Relaxed structures: Im-3m V(100) on Immm V3B4(001)

1 cell of V(100) on 1 of V3B4(001), with [010] along [100]; the film is strained by +1.4% and −0.4% in the plane and −0.4% along its normal. The learned potential PET-MAD placed the film on the substrate, for up to three pairs of terminations. DFT then relaxed up to 6 Å on each side of the interface, with the rest of the substrate held and the rest of the film rigid, and the same atoms of each slab alone.

The interface (B8V14), relaxed in r2SCAN+rVV10:
22
Lattice="2.9671 0 0 0 3.0219 0 0 0 38.4" pbc="T T F"
V 0.001 1.509 7.627
B 1.486 3.016 8.146
B 0 3.021 9.113
V 1.483 1.51 10.012
B 2.966 3.02 10.843
B 1.484 0 11.776
V 0 1.511 12.445
V 1.484 0 14.085
B 0 1.511 14.755
B 1.484 1.511 15.689
V 0 0 16.542
B 1.484 1.511 17.417
B 0 1.511 18.337
V 1.484 0 19.029
V 0 1.511 20.636
V 1.484 0 22.081
V 0 1.511 23.578
V 1.484 0.001 25.069
V 0 1.512 26.511
V 1.483 0 28.03
V 0 1.508 29.523
V 1.482 3.017 30.847

The strained slab of Im-3m V(100) alone (V8), relaxed in r2SCAN+rVV10:
8
Lattice="2.9671 0 0 0 3.0219 0 0 0 24" pbc="T T F"
V 2.963 1.506 6.967
V 1.481 3.018 8.261
V 2.965 1.508 9.745
V 1.483 3.02 11.277
V 2.967 1.51 12.716
V 1.483 3.02 14.235
V 2.966 1.507 15.728
V 1.481 3.015 17.052
